Relaxed structures: amorphous SiO2/HfO2 with an oxide layer of 75% Sc and 25% Ca

Each slab has the added oxide between SiO2 below and HfO2 above. Learned potentials melted, quenched and relaxed it. DFT then relaxed only its middle, for up to 12 steps.

A slab (Ca2Hf24O107Sc6Si24), relaxed in r2SCAN:
163
Lattice="10.5 0 0 0 10.5 0 0 0 29" pbc="T T F"
O 4.816 9.271 5.378
O 5.303 1.534 5.505
O 2.946 6.941 5.602
O 7.318 10.379 5.59
O 1.127 8.597 5.692
O 5.71 4.229 5.806
Si 5.718 0.02 5.952
O 1.994 0.681 6.022
O 5.503 6.865 6.086
Si 4.252 7.87 6.094
O 0.053 6.23 6.169
O 7.854 5.862 6.304
Si 1.434 7.113 6.287
O 9.991 10.393 6.296
Si 5.011 2.874 6.387
O 3.381 3.003 6.353
O 0.699 2.908 6.462
Si 1.025 9.971 6.521
Si 8.499 0.38 6.602
O 8.59 2.023 6.579
Si 6.28 5.552 6.593
Si 2.096 2.129 6.778
Si 9.253 5.872 7.137
Si 9.8 2.844 7.309
O 5.594 0.103 7.575
O 3.852 8.416 7.561
O 9.397 4.352 7.675
O 5.571 2.79 7.931
O 1.685 7.072 7.907
O 8.112 10.235 8.045
O 1.512 9.627 8.051
O 6.005 5.307 8.194
O 2.183 1.842 8.382
O 9.069 6.907 8.4
Si 2.499 8.381 8.443
O 10.091 1.973 8.646
Si 6.66 10.375 8.757
Si 5.738 3.947 9.07
O 6.787 8.644 9.145
Si 1.018 2.224 9.468
Si 7.99 7.569 9.516
O 4.363 4.03 9.883
O 2.746 8.512 9.994
O 1.123 3.754 10.061
O 6.981 3.811 10.103
O 6.272 0.539 10.176
O 4.315 6.562 10.439
O 7.4 6.378 10.454
O 8.972 8.415 10.524
O 1.175 1.252 10.742
Si 4.292 5.093 11.107
Si 3.773 7.93 11.091
Si 7.147 4.984 11.263
O 4.898 9.039 11.324
Si 1.351 4.561 11.471
O 0.68 6.009 11.634
Si 5.852 10.28 11.584
O 9.423 0.232 11.714
Si 0.529 0.349 11.897
O 2.93 4.717 11.858
Si 8.735 9.263 11.853
O 1.145 9.392 11.947
O 5.651 4.998 11.985
O 7.207 9.677 12.271
O 8.23 4.684 12.384
O 3.02 7.551 12.446
O 5.059 0.832 12.543
O 0.819 3.591 12.667
Hf 1.087 7.621 12.78
O 9.402 8.495 13.156
O 0.74 1.064 13.367
O 3.017 2.326 13.727
Si 1.38 2.513 13.69
Si 4.162 1.108 13.874
Sc 8.472 5.315 14.226
O 3.44 10.359 14.545
O 7.117 6.561 14.675
O 1.63 7.845 14.679
Sc 8.725 9.65 14.784
O 10.353 5.942 14.855
O 5.146 1.834 14.973
O 0.899 2.915 15.194
O 8.674 1.095 15.344
O 6.788 9.758 15.255
Sc 2.866 8.974 15.834
O 0.198 9.698 15.792
Hf 6.767 1.137 15.922
O 8.575 4.101 15.928
Hf 0.115 7.601 16.081
Sc 6.659 7.688 16.1
Sc 0.176 1.105 16.2
Ca 3.331 2.922 16.238
O 8.664 8.324 16.325
Sc 0.104 4.506 16.404
O 4.694 8.385 16.459
O 1.955 1.409 17.117
O 6.466 2.686 17.339
O 2.073 4.494 17.306
O 9.83 6.192 17.33
O 1.742 7.678 17.294
O 6.312 5.717 17.491
O 6.261 0.264 17.693
Hf 7.658 4.235 17.706
O 9.673 1.078 17.946
O 2.948 9.748 17.935
Hf 4.948 9.269 18.246
O 9.699 4.002 18.353
Ca 8.751 9.456 18.431
O 6.663 8.184 18.489
O 3.884 2.641 18.702
Hf 2.547 1.076 18.993
Hf 1.971 8.36 19.146
Hf 2.605 4.195 19.153
O 10.435 7.993 19.179
Hf 6.248 1.601 19.263
Hf 9.8 6.118 19.286
Hf 5.844 6.501 19.288
O 4.101 7.788 19.331
Hf 9.658 2.26 19.455
O 1.218 2.631 19.531
O 7.712 2.992 19.498
O 4.514 0.262 19.733
O 7.813 5.65 19.67
O 7.792 0.384 19.839
O 4.346 5.17 19.773
O 1.065 5.431 19.838
O 1.188 10.224 19.783
O 2.639 1.422 21.421
O 6.135 1.418 21.423
O 9.64 1.417 21.427
O 2.641 6.671 21.429
O 6.137 6.668 21.432
O 9.636 6.667 21.432
O 2.634 4.145 21.624
O 6.135 4.144 21.623
O 9.64 4.14 21.623
O 2.635 9.396 21.627
O 6.138 9.39 21.622
O 9.636 9.392 21.619
Hf 0.885 0.008 21.908
Hf 4.388 0.005 21.91
Hf 7.886 0.007 21.909
Hf 0.887 5.256 21.916
Hf 4.386 5.258 21.917
Hf 7.889 5.257 21.914
Hf 2.636 2.668 23.009
Hf 6.135 2.67 23.007
Hf 9.637 2.671 23.01
Hf 2.636 7.921 23.013
Hf 6.138 7.919 23.014
Hf 9.637 7.924 23.011
O 0.894 1.375 23.382
O 4.388 1.375 23.381
O 7.88 1.379 23.379
O 0.885 3.815 23.442
O 4.383 3.815 23.437
O 7.888 3.817 23.434
O 0.893 6.628 23.385
O 4.387 6.625 23.391
O 7.889 6.627 23.387
O 0.882 9.069 23.436
O 4.388 9.065 23.435
O 7.888 9.069 23.435

A slab (Ca2Hf24O107Sc6Si24), relaxed in r2SCAN:
163
Lattice="10.5 0 0 0 10.5 0 0 0 29" pbc="T T F"
O 3.835 1.949 5.468
O 5.42 7.312 5.467
O 7.179 9.641 5.628
O 4.566 9.791 5.55
O 4.214 4.76 5.715
O 2.009 0.063 5.901
O 2.869 7.014 6.006
O 0.617 8.298 5.958
Si 5.799 8.831 6.033
O 9.753 10.49 5.96
Si 3.579 0.453 6.111
O 0.619 5.64 6.094
Si 4.319 6.324 6.21
O 7.817 1.751 6.317
Si 3.627 3.347 6.314
Si 8.202 0.136 6.44
O 2.006 3.444 6.491
Si 0.658 9.84 6.456
O 9.778 3.491 6.602
Si 1.352 7.005 6.554
Si 0.667 4.243 6.924
Si 8.435 2.931 7.302
O 5.976 8.555 7.626
O 3.978 0.544 7.689
O 4.425 3.103 7.71
O 7.401 4.099 7.825
O 4.625 6.351 7.813
O 8.092 10.269 8.035
O 0.725 9.852 8.065
O 1.272 7.04 8.188
Si 4.677 1.736 8.548
O 0.771 4.534 8.523
Si 5.634 7.336 8.639
O 8.822 2.155 8.669
O 6.238 1.427 8.872
Si 7.788 0.97 9.083
O 6.863 6.361 9.088
Si 7.257 4.795 9.281
Si 1.279 5.879 9.326
Si 1.097 9.814 9.612
O 4.871 8.085 9.885
O 2.24 8.695 9.903
O 4.008 1.901 9.998
O 8.702 4.836 9.971
O 1.706 0.735 10.053
O 2.708 5.642 10.106
O 6.235 3.9 10.172
O 0.244 6.335 10.473
O 10.279 9.565 10.509
O 7.993 0.471 10.597
Si 3.615 8.659 10.745
Si 2.997 1.116 10.972
Si 9.525 5.532 11.171
O 3.746 10.16 11.386
Si 9.24 10.335 11.481
Si 3.407 5.834 11.571
O 4.989 5.455 11.659
Si 5.825 4.031 11.761
O 3.405 7.498 11.915
O 2.44 2.058 12.133
O 10.081 4.38 12.167
O 8.602 6.409 12.161
O 9.795 1.153 12.255
O 7.257 3.879 12.534
O 4.934 2.998 12.616
O 8.607 9.393 12.587
Sc 0.508 2.652 12.718
O 2.684 5.143 12.822
Ca 7.746 1.638 13.404
Sc 8.382 7.788 13.749
Hf 8.499 4.858 13.803
Sc 3.411 3.44 13.868
O 9.545 3.124 14.301
O 7.061 6.367 14.278
Ca 3.246 7.176 14.254
O 1.603 2.607 14.391
O 9.688 6.344 14.549
O 7.418 9.246 14.979
O 4.04 5.22 15.158
O 1.492 8.181 15.359
O 7.291 4.085 15.468
O 5.12 7.904 15.491
O 5.346 0.126 15.645
O 10.46 0.002 15.661
O 2.521 0.147 15.74
O 7.832 1.398 15.667
O 1.256 4.864 15.828
Sc 5.907 5.88 15.801
Si 6.028 9.176 15.842
Hf 0.397 3.094 15.894
O 3.872 2.872 15.952
Si 1.302 9.655 16.04
Sc 0.206 6.675 16.191
Si 7.738 2.853 16.462
Hf 8.68 10.202 16.477
O 9.232 8.178 16.561
Hf 3.964 1.008 16.705
Hf 3.093 4.678 16.905
O 9.23 3.049 17.053
O 6.77 9.138 17.397
O 6.543 2.637 17.542
O 1.737 2.854 17.482
O 4.257 6.263 17.485
O 6.776 6.127 17.673
O 1.333 9.295 17.651
O 1.759 6.326 17.762
O 9.63 5.925 17.887
O 4.173 9.688 17.943
Hf 8.243 7.426 18.155
Sc 3.028 7.946 18.212
O 9.206 10.33 18.372
O 3.965 1.657 18.711
O 4.082 4.156 18.895
Hf 5.386 5.971 19.214
Hf 2.264 2.597 19.328
Hf 5.686 2.65 19.299
Hf 0.492 6.181 19.346
Hf 5.618 9.422 19.295
Hf 0.243 9.61 19.362
O 9.643 7.844 19.541
O 4.379 7.743 19.617
O 6.868 7.803 19.746
O 1.427 0.826 19.806
O 6.418 0.77 19.788
O 1.438 4.392 19.849
O 1.611 7.903 19.825
O 6.577 4.383 19.865
O 0.222 2.58 21.479
O 5.468 2.596 21.478
O 0.226 6.083 21.48
O 5.471 6.086 21.478
O 0.219 9.589 21.474
O 5.469 9.583 21.471
O 2.746 2.59 21.677
O 7.996 2.589 21.673
O 2.749 6.087 21.674
O 8.001 6.084 21.667
O 2.746 9.588 21.666
O 7.993 9.585 21.677
Hf 1.631 0.837 21.96
Hf 6.884 0.838 21.959
Hf 1.633 4.338 21.965
Hf 6.88 4.338 21.963
Hf 1.634 7.838 21.958
Hf 6.882 7.833 21.959
Hf 4.217 2.589 23.064
Hf 9.467 2.585 23.061
Hf 4.219 6.088 23.063
Hf 9.466 6.084 23.061
Hf 4.217 9.587 23.054
Hf 9.47 9.584 23.059
O 0.26 0.833 23.433
O 5.51 0.839 23.426
O 0.26 4.333 23.435
O 5.511 4.341 23.438
O 0.261 7.84 23.427
O 5.511 7.838 23.43
O 3.07 0.836 23.485
O 8.32 0.838 23.487
O 3.07 4.341 23.495
O 8.319 4.338 23.489
O 3.07 7.841 23.485
O 8.32 7.831 23.487

A slab (Ca2Hf24O107Sc6Si24), relaxed in r2SCAN:
163
Lattice="10.5 0 0 0 10.5 0 0 0 29" pbc="T T F"
O 3.696 0.195 5.436
O 1.957 2.213 5.474
O 0.95 10.071 5.523
O 6.264 9.827 5.636
O 7.103 7.134 5.81
O 8.821 9.131 5.819
Si 2.177 0.62 5.896
O 6.562 4.452 5.904
O 9.173 5.46 5.9
O 1.336 4.87 5.99
O 3.919 3.954 6.249
O 0.394 7.495 6.151
Si 5.102 0.3 6.293
Si 2.313 3.588 6.34
Si 7.601 5.665 6.347
Si 7.304 8.705 6.264
Si 10.387 9.056 6.307
O 5.554 1.892 6.412
Si 0.138 5.901 6.501
Si 5.445 3.518 6.707
O 2.238 0.575 7.505
O 10.259 9.547 7.85
O 4.855 10.169 7.777
O 2.057 3.175 7.888
O 6.982 8.707 7.878
O 7.612 5.646 7.969
O 0.058 5.784 8.115
O 5.776 3.847 8.297
Si 1.889 1.726 8.572
Si 5.565 8.991 8.643
O 4.657 7.613 8.682
O 0.335 1.472 8.969
O 2.55 6.068 9.049
Si 6.919 4.729 9.101
Si 10.296 10.442 9.178
Si 0.99 5.73 9.434
O 7.948 3.489 9.642
Si 3.435 7.277 9.664
O 8.82 0.689 9.768
O 2.849 1.555 9.838
O 2.435 8.539 9.919
O 5.679 9.584 10.133
O 6.364 5.605 10.268
Si 8.135 2.049 10.45
O 1.03 4.386 10.352
O 0.401 6.914 10.358
O 0.138 9.555 10.462
O 6.624 1.542 10.765
Si 1.093 8.285 10.855
O 3.957 6.974 11.171
Si 5.87 0.222 11.296
Si 2.899 1.402 11.451
O 4.384 0.764 11.783
O 8.842 2.417 11.941
Si 1.48 4.139 11.909
Si 6.648 5.722 11.864
O 2.482 2.87 12.04
O 1.931 0.381 12.152
O 7.96 4.857 12.247
O 6.802 7.259 12.154
O 1.327 8.293 12.405
O 5.238 5.068 12.471
O 2.457 5.301 12.493
Si 3.906 5.995 12.456
O 6.548 10.002 12.547
O 0.113 4.114 12.79
Si 8.986 3.782 12.915
Ca 3.295 9.195 12.943
Ca 0.06 10.185 13.012
O 4.021 6.992 13.749
Hf 7.279 8.484 13.703
O 9.197 8.631 13.859
O 8.671 3.848 14.511
O 6.511 6.622 14.682
O 1.077 9.609 14.99
O 3.677 9.999 14.952
Si 4.911 6.545 15.084
O 6.767 9.483 15.243
O 4.718 4.981 15.464
Sc 10.304 8.092 15.499
Sc 3.588 3.326 15.762
Sc 7.393 5.116 15.763
Sc 5.352 0.054 15.937
O 5.128 2.081 15.948
O 8.929 6.346 15.923
O 1.192 6.741 15.924
Si 2.349 10.092 15.901
O 1.612 3.71 16.042
Sc 0.117 5.033 16.084
O 2.147 1.169 16.24
O 4.657 7.619 16.224
O 2.445 9.134 17.249
O 10.016 3.468 17.542
O 10.232 8.54 17.517
O 4.269 0.311 17.642
O 6.997 3.349 17.639
Hf 1.308 2.312 17.664
O 6.821 5.913 17.657
O 6.952 0.759 17.787
O 10.231 0.917 17.789
O 3.456 3.14 17.771
O 10.451 5.983 17.946
O 6.881 8.451 17.896
O 3.338 6.19 17.994
Hf 1.572 7.289 18.008
Hf 5.264 2.094 18.102
Hf 5.242 7.257 18.111
Sc 8.582 7.328 18.123
Hf 8.556 2.067 18.214
Hf 10.372 9.912 19.231
Hf 3.285 10.027 19.228
O 1.525 3.575 19.302
Hf 3.326 4.672 19.34
Hf 6.883 4.669 19.338
Hf 6.854 9.882 19.328
Hf 10.305 4.666 19.415
O 4.89 8.754 19.404
O 1.714 0.871 19.503
O 5.153 3.572 19.532
O 1.566 8.74 19.506
O 8.688 8.829 19.552
O 8.594 3.47 19.681
O 8.557 6.038 19.746
O 8.584 0.806 19.797
O 5.172 0.852 19.825
O 1.603 6.04 19.818
O 5.213 6.036 19.779
O 3.371 4.925 21.435
O 6.873 4.925 21.432
O 10.368 4.923 21.434
O 3.364 10.174 21.435
O 6.868 10.175 21.435
O 10.367 10.174 21.436
O 3.372 2.202 21.635
O 6.874 2.203 21.632
O 10.371 2.202 21.634
O 3.371 7.453 21.63
O 6.87 7.452 21.627
O 10.371 7.452 21.63
Hf 1.62 1.09 21.921
Hf 5.123 1.092 21.92
Hf 8.621 1.09 21.921
Hf 1.621 6.341 21.917
Hf 5.12 6.341 21.915
Hf 8.621 6.34 21.914
Hf 3.372 3.676 23.022
Hf 6.874 3.679 23.02
Hf 10.371 3.676 23.021
Hf 3.37 8.928 23.02
Hf 6.869 8.925 23.019
Hf 10.369 8.927 23.02
O 1.62 2.53 23.449
O 5.125 2.532 23.446
O 8.622 2.533 23.446
O 1.622 4.971 23.39
O 5.123 4.973 23.389
O 8.621 4.976 23.393
O 1.62 7.781 23.442
O 5.121 7.781 23.443
O 8.618 7.782 23.439
O 1.618 10.222 23.394
O 5.118 10.223 23.392
O 8.619 10.223 23.396

A slab (Ca2Hf24O107Sc6Si24), relaxed in r2SCAN:
163
Lattice="10.5 0 0 0 10.5 0 0 0 29" pbc="T T F"
O 8.274 3.358 5.324
O 6.327 1.685 5.405
O 5.627 4.313 5.639
O 10.084 5.055 5.733
O 4.597 10.316 5.765
O 1.891 0.118 5.864
Si 6.782 3.162 5.895
O 0.167 2.249 6.038
Si 9.652 3.538 6.179
O 1.067 7.062 6.186
O 9.02 7.674 6.205
O 9.786 10.264 6.165
Si 5.993 0.391 6.333
O 7.184 9.766 6.267
O 3.271 8.268 6.405
O 3.303 5.57 6.48
Si 10.114 6.482 6.543
Si 3.222 9.884 6.485
Si 0.534 0.724 6.567
Si 8.67 9.215 6.696
Si 4.653 4.762 6.905
Si 2.508 6.942 6.897
O 6.888 3.154 7.524
O 4.352 3.371 7.741
O 9.363 3.619 7.763
O 5.704 0.952 7.857
O 5.41 5.811 7.87
O 3.261 10.345 8.037
O 9.987 6.098 8.135
O 0.81 0.624 8.197
Si 5.638 2.513 8.33
O 8.748 9.251 8.317
O 2.224 7.022 8.49
Si 9.175 4.836 8.802
O 6.569 7.898 8.815
Si 2.168 0.381 9.087
O 7.698 5.417 9.066
Si 6.348 6.304 9.07
Si 7.693 8.859 9.476
O 5.796 2.643 9.912
Si 2.129 7.873 9.903
O 1.893 9.503 9.914
O 2.676 1.599 9.976
O 9.821 4.436 10.219
O 6.918 10.053 10.269
O 5.756 6.008 10.55
O 8.5 8.014 10.587
O 0.808 7.356 10.712
O 3.409 7.509 10.79
O 1.763 3.77 11.116
Si 2.574 2.388 11.38
Si 5.644 2.644 11.512
Si 0.257 4.256 11.5
Si 6.374 10.109 11.82
O 4.079 2.694 11.894
O 6.393 1.287 12.119
O 6.428 3.967 12.115
Si 6.207 5.641 12.068
Si 8.307 7.889 12.185
O 4.979 9.455 12.183
Si 0.629 7.148 12.3
O 10.076 3.077 12.421
O 0.387 5.543 12.45
O 7.601 6.431 12.429
O 1.715 1.533 12.455
Sc 3.923 7.796 12.594
O 7.522 9.251 12.674
O 9.767 7.853 12.878
O 5.096 6.184 13.089
O 1.878 7.692 13.18
Si 0.578 2.197 13.428
Ca 7.966 2.353 13.659
O 10.097 1.169 14.127
O 1.292 3.191 14.457
O 3.725 1.177 14.88
O 6.047 2.9 14.861
O 3.246 6.161 15.135
O 8.468 3.733 15.349
O 0.422 5.949 15.302
Sc 1.791 7.721 15.339
Si 4.689 2.285 15.465
Hf 2.016 4.706 15.516
O 7.676 0.955 15.582
O 7.195 6.351 15.578
O 3.331 8.915 15.741
O 0.635 9.436 15.744
O 3.787 3.644 15.805
Sc 5.285 5.697 15.797
Sc 9.518 0.33 15.901
Hf 8.987 5.589 15.919
Sc 2.399 0.112 15.952
Hf 7.369 2.546 16.695
O 5.197 1.921 17.02
O 5.14 7.033 17.228
Ca 7.169 8.288 17.229
O 9.473 1.863 17.256
O 9.282 7.107 17.323
O 1.892 7.338 17.449
O 2.02 1.988 17.547
O 1.938 4.512 17.54
O 5.541 4.495 17.538
O 9.094 9.757 17.604
O 9.164 4.517 17.663
O 5.398 9.688 17.688
O 2.09 9.851 17.829
Hf 3.775 8.458 17.925
Hf 3.795 3.304 18.001
Hf 0.241 8.464 18.037
Hf 0.298 3.208 18.147
O 7.269 1.715 18.61
Hf 5.607 0.498 19.133
Hf 5.6 5.855 19.149
O 7.227 7.045 19.059
Hf 8.964 0.583 19.174
Hf 8.903 5.902 19.227
Hf 2.101 0.707 19.282
O 3.907 1.792 19.314
Sc 1.99 6.004 19.255
O 3.79 7.046 19.365
O 0.256 1.799 19.514
O 0.194 7.082 19.466
O 3.774 4.506 19.588
O 0.249 9.796 19.627
O 0.294 4.512 19.664
O 7.282 4.63 19.719
O 3.773 9.784 19.67
O 7.313 9.934 19.706
O 2.029 0.465 21.313
O 5.53 0.468 21.315
O 9.021 0.469 21.314
O 2.03 5.716 21.318
O 5.531 5.72 21.319
O 9.022 5.72 21.32
O 2.033 3.189 21.509
O 5.534 3.192 21.515
O 9.032 3.193 21.512
O 2.032 8.439 21.511
O 5.532 8.441 21.515
O 9.031 8.442 21.513
Hf 0.283 4.305 21.801
Hf 3.783 4.305 21.8
Hf 7.282 4.309 21.803
Hf 0.283 9.553 21.797
Hf 3.784 9.554 21.798
Hf 7.282 9.559 21.8
Hf 2.033 1.717 22.896
Hf 5.533 1.719 22.9
Hf 9.031 1.72 22.899
Hf 2.032 6.968 22.901
Hf 5.533 6.969 22.904
Hf 9.031 6.97 22.904
O 0.28 0.424 23.266
O 3.781 0.423 23.269
O 7.28 0.425 23.276
O 0.284 2.865 23.325
O 3.782 2.864 23.326
O 7.283 2.866 23.327
O 0.281 5.674 23.272
O 3.782 5.674 23.274
O 7.28 5.676 23.282
O 0.283 8.116 23.326
O 3.782 8.116 23.328
O 7.284 8.118 23.329

A slab (Ca2Hf24O107Sc6Si24), relaxed in r2SCAN:
163
Lattice="10.5 0 0 0 10.5 0 0 0 29" pbc="T T F"
O 10.432 10.447 5.153
O 2.629 0.649 5.254
O 0.204 5.222 5.251
O 7.85 9.579 5.277
O 0.784 2.546 5.432
O 2.8 4.302 5.371
O 8.093 5.905 5.442
O 5.471 4.987 5.483
O 6.049 7.687 5.636
O 9.876 7.841 5.605
Si 1.084 0.961 5.735
O 5.212 10.276 5.65
Si 1.238 4.073 5.832
Si 9.383 9.387 5.846
Si 6.55 6.152 5.949
O 4.524 2.376 5.966
Si 9.622 6.257 5.952
Si 6.425 9.243 6.034
Si 4.026 0.804 6.123
Si 4.257 4.004 6.066
O 1.032 0.646 7.322
O 1.184 4.244 7.444
O 6.723 6.075 7.544
O 9.28 9.691 7.452
O 4.113 4.438 7.623
O 9.85 6.064 7.57
O 6.734 9.429 7.636
O 3.598 0.367 7.656
Si 2.177 0.593 8.445
Si 8.024 10.09 8.4
O 7.815 1.216 8.49
Si 0.467 5.274 8.464
O 7.811 3.944 8.591
O 5.628 2.714 8.77
Si 7.2 5.408 8.942
Si 4.722 4.012 9.055
O 2.134 2.061 9.161
Si 7.196 2.535 9.16
O 1.642 6.085 9.179
O 10.245 4.189 9.45
O 5.704 5.179 9.665
O 2.019 10.031 9.676
O 8.048 9.606 9.882
O 7.994 6.234 10.104
O 3.667 3.758 10.295
Si 2.511 2.64 10.614
O 7.308 2.542 10.749
Si 10.233 3.6 10.934
O 9.985 2.01 11.149
Sc 1.973 5.845 11.072
O 1.407 3.684 11.312
O 0.152 6.303 11.323
Si 1.945 10.302 11.285
Si 7.915 9.218 11.439
Si 9.058 6.475 11.475
O 2.619 1.297 11.552
O 9.061 8.123 11.559
O 9.167 4.448 11.745
O 3.731 6.873 11.666
Ca 5.989 6.47 11.765
O 6.434 8.81 11.875
O 0.456 10.263 11.854
O 5.277 1.854 12.228
Si 6.52 2.81 12.172
O 2.785 9.228 12.184
O 8.389 0.058 12.299
Si 9.819 0.843 12.275
O 6.36 4.385 12.524
O 8.114 6.332 12.837
Si 3.064 7.718 12.873
Ca 5.035 10.319 12.868
O 7.747 2.549 13.293
O 1.912 6.68 13.338
Hf 8.299 4.545 13.684
O 10.028 1.297 13.807
O 4.072 8.229 14.076
O 10.258 4.395 14.25
O 5.818 0.593 14.809
Sc 8.029 1.271 14.812
Hf 1.139 5.537 15.023
O 10.409 7.003 15.311
Sc 0.6 1.86 15.446
O 7.735 5.031 15.544
O 1.92 3.393 15.585
O 5.861 7.077 15.647
Si 4.333 7.543 15.579
O 3.073 6.497 15.698
O 1.267 10.367 15.662
Sc 10.4 8.855 15.843
O 8.605 10.05 15.79
O 6.652 2.725 15.874
Si 5.578 1.531 16.081
O 9.203 2.27 16.244
Hf 7.619 6.661 16.752
O 4.189 1.906 16.867
O 3.964 8.521 16.905
O 6.322 0.689 17.304
Hf 7.979 3.645 17.252
O 1.266 5.138 17.341
O 9.13 8.182 17.45
Sc 2.359 10.142 17.425
O 1.377 1.57 17.487
Hf 2.59 3.359 17.502
O 3.852 4.878 17.549
O 9.118 5.344 17.537
O 1.253 8.424 17.458
Sc 2.694 6.649 17.741
Hf 7.882 9.884 17.662
O 6.685 8.273 17.855
O 6.686 5.501 18.013
O 6.505 3.086 18.658
O 9.379 3.147 18.846
O 4.016 10.359 18.825
Hf 5.059 8.636 18.883
O 9.398 10.402 18.878
Hf 5.278 1.492 19.031
Hf 0.143 1.578 19.047
Hf 5.156 4.769 19.026
Hf 10.435 5.09 19.003
O 4.276 6.827 19.083
Hf 10.488 8.37 19.071
O 4.016 3.034 19.364
O 1.434 3.33 19.354
O 1.419 6.757 19.4
O 1.388 10.207 19.423
O 6.65 10.319 19.487
O 9.396 6.791 19.786
O 5.713 8.386 20.878
O 5.698 5.246 20.985
O 0.443 1.491 21.086
O 0.51 4.95 21.092
O 0.483 8.529 21.148
O 2.97 8.516 21.136
O 5.782 1.55 21.193
O 3.047 5.054 21.195
O 2.987 1.398 21.281
Hf 2.147 3.262 21.423
Hf 1.94 6.716 21.441
Hf 6.974 10.211 21.429
O 8.242 4.754 21.485
Hf 1.858 10.212 21.506
Hf 7.183 6.581 21.612
O 8.218 8.606 21.656
O 8.293 1.122 22.081
Hf 7.094 3.059 22.571
Hf 4.457 8.489 22.55
Hf 9.821 4.94 22.669
Hf 4.576 5.19 22.704
Hf 9.879 8.281 22.707
Hf 4.509 1.303 22.803
Hf 10.054 1.603 22.802
O 0.817 3.266 22.948
O 3.733 3.267 22.873
O 0.627 6.692 23.011
O 3.314 6.807 23.039
O 5.806 7.019 22.986
O 5.752 10.026 22.999
O 8.687 6.632 23.13
O 3.203 10.149 23.112
O 0.225 10.177 23.155
O 8.905 3.212 23.511
O 6.265 4.545 23.49
O 6.035 1.993 23.811

A slab (Ca2Hf24O107Sc6Si24), relaxed in r2SCAN:
163
Lattice="10.5 0 0 0 10.5 0 0 0 29" pbc="T T F"
O 8.019 7.15 5.335
O 6.321 9.27 5.441
O 5.318 6.712 5.587
O 4.869 4.063 5.728
O 8.17 0.663 5.791
Si 6.573 7.713 5.913
O 5.598 1.404 5.963
O 0.346 6.641 5.982
O 3.066 2.214 6.141
Si 6.651 0.181 6.227
O 2.818 5.676 6.234
Si 4.449 5.534 6.328
O 0.367 1.914 6.379
Si 9.285 6.987 6.374
Si 4.62 2.615 6.46
O 8.524 3.012 6.56
Si 9.27 1.555 6.656
O 1.88 10.378 6.706
Si 1.857 1.486 6.938
Si 1.638 6.504 6.984
O 9.398 8.479 7.026
O 8.886 5.684 7.256
O 2.342 7.92 7.304
O 6.735 7.722 7.533
Si 8.494 4.187 7.672
O 6.513 10.289 7.825
O 4.791 5.529 7.923
Si 1.972 9.331 7.939
O 9.37 0.597 7.979
O 4.869 2.918 8.062
Si 9.541 9.507 8.282
O 7.057 4.287 8.373
O 2.27 1.735 8.525
O 1.124 5.967 8.451
Si 6.81 8.898 8.643
O 9.59 3.572 8.7
Si 5.484 4.293 8.717
O 0.569 9.319 8.775
O 3.149 9.835 8.931
O 8.324 9.026 9.274
O 2.401 4.222 9.714
O 5.576 8.705 9.658
Si 2.255 2.619 9.859
Si 1.414 5.489 9.935
Si 4.214 9.447 10.208
Si 9.991 3.41 10.273
O 5.124 4.383 10.268
O 0.75 2.381 10.486
O 3.557 2.195 10.676
O 0.068 4.885 10.702
O 1.79 6.746 10.747
O 6.64 1.846 10.868
O 4.822 0.186 11.087
Si 5.037 1.761 11.219
O 8.808 3.151 11.311
O 3.446 8.635 11.319
Sc 1.59 8.413 11.721
Si 7.927 1.881 11.934
Si 5.085 4.512 11.869
O 8.947 0.645 12.022
O 6.409 5.388 12.168
O 5.065 2.938 12.456
O 3.821 5.159 12.624
Ca 10.331 5.538 13.044
O 1.143 7.247 13.229
O 1.225 9.757 13.276
O 7.406 2.213 13.422
Sc 10.328 0.599 13.511
Si 6.889 6.127 13.538
O 8.379 6.693 13.527
O 5.894 7.377 13.908
O 0.831 2.096 14.152
O 1.681 4.699 14.182
Si 3.226 5.071 14.155
Sc 5.96 2.861 14.6
O 6.671 4.941 14.644
O 3.404 6.625 14.747
Sc 1.774 8.33 14.67
O 4.002 9.128 14.691
Si 4.692 7.664 14.949
O 4.081 4.02 15.057
O 9.615 4.547 15.057
Ca 8.715 8.209 15.228
O 9.529 10.414 15.278
Hf 0.676 3.419 15.53
O 4.732 1.591 15.633
O 0.297 7.877 15.901
Hf 8.044 4.714 16.174
O 7.082 2.959 16.356
Hf 4.005 10.336 16.403
O 5.142 7.515 16.469
Si 9.861 0.575 16.733
O 10.075 2.169 16.688
O 7.851 6.718 16.737
Hf 3.777 3.045 16.997
O 1.947 3.963 17.034
O 2.808 8.694 17.015
O 2.75 1.198 17.22
O 0.573 10.343 17.55
O 5.528 10.334 17.621
O 8.518 0.298 17.67
O 4.754 4.906 17.695
Sc 0.954 8.217 17.679
Hf 3.844 6.798 17.908
Sc 6.851 1.606 17.96
O 8.896 4.795 17.993
O 1.882 6.422 18.178
O 5.148 2.467 18.367
Hf 8.19 6.764 18.68
O 9.72 8.074 18.827
Hf 1.823 1.2 19.098
O 2.922 2.939 19.154
O 7.176 8.408 19.217
O 0.429 2.859 19.339
Hf 1.771 4.618 19.27
O 4.431 7.914 19.309
O 7.344 3.002 19.355
Hf 5.438 4.141 19.474
Hf 5.344 9.587 19.504
Hf 8.826 9.793 19.463
Hf 9.195 3.724 19.641
O 3.516 0.25 19.849
O 7.049 0.355 19.908
O 3.63 5.388 19.903
O 6.968 5.568 19.852
O 0.013 0.338 19.973
O 10.429 5.402 19.963
O 1.799 4.313 21.576
O 5.294 4.314 21.578
O 8.803 4.317 21.578
O 1.794 9.564 21.571
O 5.304 9.565 21.572
O 8.798 9.566 21.571
O 1.803 1.592 21.759
O 5.297 1.593 21.764
O 8.8 1.592 21.764
O 1.8 6.838 21.769
O 5.299 6.84 21.766
O 8.797 6.841 21.767
Hf 3.549 0.475 22.05
Hf 0.05 0.473 22.051
Hf 7.048 0.475 22.052
Hf 0.048 5.722 22.061
Hf 3.549 5.721 22.061
Hf 7.048 5.725 22.058
Hf 1.801 3.057 23.157
Hf 5.298 3.057 23.159
Hf 8.802 3.058 23.157
Hf 1.799 8.308 23.155
Hf 5.3 8.309 23.155
Hf 8.799 8.312 23.156
O 3.544 4.348 23.535
O 0.053 4.35 23.535
O 7.049 4.351 23.529
O 0.048 9.602 23.526
O 3.546 9.599 23.518
O 7.051 9.604 23.527
O 0.052 1.908 23.578
O 3.548 1.905 23.584
O 7.048 1.911 23.58
O 0.047 7.16 23.584
O 3.551 7.158 23.587
O 7.047 7.161 23.584
